Relaxed point defects in TiW4 (I4/m)

Each is one defect in a periodic cell, named by the atoms that it adds and removes. Nearby atoms may have rearranged, and its site needn't be the most stable one. Unless it was free, the lattice is the bulk crystal's, which may come from another functional.

Cu in place of one Ti atom (CuTi11W48), relaxed in r2SCAN:
60
Lattice="-7.0832 7.0832 0 7.0832 0 9.4678 14.1663 14.1663 18.9357" pbc="T T T"
Cu 0 0 0
W -0.727 2.128 1.56
W 1.395 2.807 3.146
W -1.399 4.281 3.164
Ti 3.542 3.542 4.734
W 0.73 4.935 4.744
W -2.148 6.353 4.744
W 4.276 1.395 6.322
W 2.807 5.689 6.322
Ti 0 7.083 6.321
Ti 3.542 3.542 7.893
W 4.931 6.361 7.888
W 2.128 7.811 7.908
W -0.727 9.211 7.908
W 5.684 4.268 9.468
W 2.801 5.696 9.468
Ti 7.083 7.083 9.468
W 4.268 8.483 9.468
W 1.387 9.884 9.468
W 7.805 4.931 11.047
W 4.931 6.361 11.047
W 2.128 7.811 11.028
W 6.361 9.235 11.047
Ti 3.542 10.625 11.043
Ti 7.083 7.083 12.625
W 4.281 8.482 12.631
W 8.482 9.885 12.631
W 5.689 11.359 12.614
W 2.802 12.768 12.631
W 9.231 7.813 14.212
W 6.353 9.231 14.212
Ti 10.625 10.625 14.202
W 7.813 12.019 14.191
W 4.935 13.436 14.191
W 11.364 8.482 15.772
W 8.478 9.89 15.79
W 5.685 11.364 15.772
W 9.885 12.768 15.772
Ti 7.083 14.166 15.778
Ti 10.625 10.625 17.361
W 7.805 12.014 17.356
W 12.038 13.439 17.375
W 9.235 14.888 17.356
W 6.361 16.318 17.356
W 12.779 11.366 18.936
W 9.898 12.767 18.936
W 11.366 15.554 18.936
W 8.483 16.981 18.936
W 14.894 12.038 20.496
W 12.038 13.439 20.496
W 9.235 14.888 20.515
Ti 10.625 17.708 20.511
Ti 14.166 14.166 22.083
W 11.359 15.561 22.082
W 9.89 19.855 22.082
W 16.314 14.897 23.659
W 13.436 16.314 23.659
W 15.565 16.969 25.24
W 12.772 18.443 25.257
W 14.894 19.121 26.843

Cu in place of one W atom (CuTi12W47), relaxed in r2SCAN:
60
Lattice="-7.0832 7.0832 0 7.0832 0 9.4678 14.1663 14.1663 18.9357" pbc="T T T"
W -0.725 2.156 1.575
W 1.39 2.807 3.13
W -1.394 4.267 3.156
W 0.728 4.94 4.724
W -2.149 6.353 4.737
W 4.263 1.392 6.305
W 2.814 5.677 6.306
Ti 0.001 7.089 6.326
Ti 3.55 3.537 7.889
W 4.941 6.351 7.887
W 2.154 7.818 7.897
W -0.725 9.239 7.893
W 5.714 4.249 9.468
W 2.823 5.69 9.468
Ti 0.013 7.106 9.468
Ti 7.083 7.081 9.468
W 4.269 8.477 9.468
Cu 1.413 9.891 9.468
W 7.821 4.929 11.031
W 4.941 6.351 11.049
W 2.154 7.818 11.038
W 6.351 9.235 11.047
Ti 3.522 10.62 11.028
Ti 7.078 7.095 12.634
W 4.263 8.481 12.614
W 8.475 9.895 12.633
W 5.686 11.357 12.621
W 2.805 12.764 12.614
W 9.226 7.811 14.207
W 6.353 9.234 14.209
Ti 3.538 10.625 14.19
Ti 10.622 10.625 14.214
W 7.811 12.023 14.212
W 4.934 13.436 14.199
W 11.346 8.481 15.79
W 8.473 9.89 15.806
W 5.689 11.35 15.779
W 9.888 12.764 15.79
Ti 7.078 14.178 15.77
Ti 10.606 10.62 17.375
W 7.821 12.012 17.372
W 12.025 13.44 17.359
W 9.224 14.888 17.359
W 6.351 16.318 17.357
W 12.765 11.358 18.936
W 9.89 12.769 18.936
W 11.358 15.558 18.936
W 8.482 16.981 18.936
W 14.901 12.028 20.514
W 12.025 13.44 20.512
W 9.224 14.888 20.512
Ti 10.634 17.703 20.515
Ti 14.167 14.172 22.078
W 11.346 15.559 22.098
W 9.897 19.844 22.098
W 16.309 14.894 23.665
W 13.436 16.317 23.663
W 15.558 16.979 25.238
W 12.769 18.441 25.25
W 14.901 19.111 26.825
